Relaxed surfaces of Rb3DyO3 (C2/m)

Miller indices refer to the conventional cell with roughly a = 7.8 Å, b = 12.5 Å, c = 7.3 Å, beta = 99.0°. A slab's termination, or an adsorbate's site, needn't be the most stable one. Unless it was free, the lattice is the bulk crystal's, which may come from another functional.

A (11-1) slab (6 Dy, 18 O and 18 Rb atoms), relaxed in r2SCAN+rVV10 with the first 14 atoms held:
42
Lattice="7.1555 0 0 3.502 8.9127 0 0 0 29.1287" pbc="T T F"
Rb 5.543 8.111 13.038
O 7.346 2.029 13.236
Rb 9.261 6.798 13.154
Rb 4.232 3.482 13.258
O 6.529 5.588 13.612
O 4.281 0.454 14.074
Dy 7.511 3.898 14.377
Dy 6.188 1.008 14.752
O 2.263 4.452 15.054
O 3.517 8.231 15.516
Rb 2.312 1.424 15.871
O 6.353 2.877 15.893
Rb 7.941 7.021 15.975
Rb 4.503 5.708 16.09
Rb 1.978 2.094 7.683
Rb 5.877 3.333 8.188
O 4.347 5.935 8.226
Rb 8.091 7.318 8.267
O 6.973 0.732 8.522
O 8.278 4.355 9.025
Dy 4.334 7.901 9.18
Dy 3.046 5.006 9.649
O 6.227 8.451 9.932
O 4.095 3.399 10.498
O 3.076 6.945 10.676
Rb 6.347 5.442 10.835
Rb 5.075 0.802 10.929
Rb 1.515 2.027 10.908
Rb 5.029 2.879 18.221
Rb 8.625 4.104 18.2
Rb 3.699 8.377 18.294
O 6.97 6.874 18.453
O 2.448 1.507 18.631
O 3.819 5.367 19.197
Dy 7 8.813 19.479
Dy 5.712 5.918 19.949
O 5.422 0.55 20.104
O 6.727 4.174 20.606
Rb 0.667 1.573 20.941
Rb 9.111 6.501 20.862
O 5.699 7.884 20.902
Rb 4.566 2.812 21.446

A (11-1) slab (6 Dy, 18 O and 18 Rb atoms), relaxed in r2SCAN+rVV10:
42
Lattice="7.1555 0 0 3.502 8.9127 0 0 0 33.4328" pbc="T T F"
Rb 6.413 3.806 8.298
O 7.246 2.181 10.204
O 6.001 5.242 10.439
Rb 5.422 7.956 10.376
Rb 3.675 3.262 10.756
O 4.023 0.451 11.27
Dy 7.214 3.884 11.545
Dy 6.041 0.909 11.598
O 1.921 4.345 12.448
O 3.467 8.318 12.601
O 5.949 2.714 12.802
Rb 8.025 6.993 12.867
Rb 2.129 1.313 13.163
Rb 4.26 5.715 13.186
Rb 5.098 2.719 15.284
Rb 8.574 4.126 15.276
O 6.717 7.021 15.325
Rb 3.532 8.369 15.42
O 2.371 1.594 15.923
O 3.684 5.399 16.153
Dy 6.876 8.799 16.602
Dy 5.601 5.919 16.83
O 5.29 0.406 17.28
O 6.604 4.211 17.51
Rb 8.945 6.349 18.013
Rb 3.876 3.086 18.148
O 5.759 7.697 18.108
Rb 7.556 1.679 18.157
Rb 4.715 0.091 20.247
Rb 6.845 4.492 20.27
O 3.025 3.091 20.631
Rb 4.451 7.725 20.566
O 9.009 6.4 20.831
O 7.054 1.46 20.985
Dy 2.933 4.896 21.835
Dy 1.76 1.922 21.888
O 4.951 5.354 22.162
Rb 5.299 2.543 22.677
O 2.973 0.563 22.993
Rb 7.055 6.762 23.057
O 1.728 3.624 23.229
Rb 2.562 1.999 25.134

A (001) slab (4 Dy, 12 O and 12 Rb atoms), relaxed in r2SCAN+rVV10 with the first 12 atoms held:
28
Lattice="7.1555 0 0 -3.042 6.4766 0 0 0 29.9049" pbc="T T F"
Dy 0.356 0.56 12.471
O 3.311 5.214 12.607
O 2.263 0.371 13.325
O -0.627 2.206 13.325
Rb 2.105 3.315 13.992
Rb 4.503 0.333 14.952
Rb -1.613 4.218 14.952
Rb 0.785 1.236 15.913
O 3.517 2.345 16.58
O 0.628 4.18 16.58
O 3.693 5.814 17.298
Dy 2.535 3.991 17.434
Rb -1.259 4.993 8.445
Rb 1.562 2.283 8.901
O 4.056 3.366 9.704
O 1.028 4.856 9.752
O 0.287 0.262 10.278
Dy 3.031 5.009 10.436
Rb 4.217 1.203 11.379
Rb -0.833 4.323 11.674
Rb 3.723 0.228 18.231
Rb -1.326 3.348 18.526
Dy 3.973 6.019 19.469
O 2.604 4.289 19.627
O 5.99 1.185 20.201
O -1.18 6.172 20.153
Rb 1.329 2.268 21.004
Rb 1.107 6.035 21.46

A (110) slab (4 Dy, 12 O and 12 Rb atoms), relaxed in r2SCAN+rVV10 with the first 12 atoms held:
28
Lattice="7.1555 0 0 -0.6115 7.0683 0 0 0 28.1512" pbc="T T F"
Dy 3.398 5.284 12.038
O 5.305 6.157 11.967
Rb 1.001 0.706 12.152
Rb 0.118 4.19 12.515
Rb 4.439 1.534 13.177
O 2.415 5.907 13.785
O 0.015 2.044 14.366
Rb 5.147 6.417 14.974
Rb 2.312 3.761 15.637
Rb 2.041 0.177 16
Dy 6.188 2.666 16.113
O 4.281 1.794 16.184
Rb 1.846 0.327 8.33
O 3.469 2.445 8.446
Rb 5.479 4.157 9.169
Rb 5.211 0.795 9.723
Dy 2.16 3.425 9.727
O 0.288 2.438 9.861
O 2.352 5.616 10.132
O 3.164 3.175 11.617
O 6.422 4.775 16.534
O 0.079 2.334 18.019
O 2.143 5.513 18.29
Rb 4.987 0.087 18.428
Dy 0.271 4.526 18.424
Rb 4.107 3.793 18.982
O 6.116 5.506 19.706
Rb 1.196 0.556 19.821

A (021) slab (6 Dy, 18 O and 18 Rb atoms), relaxed in r2SCAN+rVV10 with the first 18 atoms held:
42
Lattice="7.6725 0 0 2.6957 9.2476 0 0 0 30.0874" pbc="T T F"
O 8.842 6.295 12.524
Rb 3.266 8.622 12.696
Rb 7.102 8.516 12.818
O 6.503 1.595 12.99
Rb 6.441 4.672 13.384
O 4.192 5.721 14.289
Dy 2.032 5.824 14.378
Rb 3.836 2.366 14.588
O 5.362 9.133 14.972
O 8.842 4.059 15.116
Rb 7.673 1.579 15.5
Dy 4.5 7.368 15.71
O 2.34 7.471 15.798
Rb 7.763 8.52 16.703
O 5.006 2.35 17.097
Rb 7.102 4.677 17.269
Rb 3.266 4.571 17.392
O 5.362 6.898 17.564
Rb 6.807 2.752 8.161
Rb 2.495 8.494 9.12
O 1.152 1.493 9.173
O 5.166 0.635 9.513
Dy 2.943 0.617 9.893
Rb 7.267 6.38 10.177
O 6.096 4.003 10.564
O 5.016 7.957 10.57
Dy 5.537 2.05 11.175
Rb 3.849 5.493 11.167
O 3.451 1.833 11.6
Rb 1.111 3.093 11.854
Rb 2.726 0.852 18.233
O 8.058 2.112 18.487
Dy 5.972 1.895 18.913
Rb 2.683 7.699 18.92
O 9.188 5.236 19.517
O 8.108 9.19 19.523
Rb 6.937 6.813 19.91
Dy 8.566 3.328 20.195
O 6.342 3.31 20.574
O 2.684 2.452 20.914
Rb 4.037 4.699 20.968
Rb 4.702 1.193 21.927
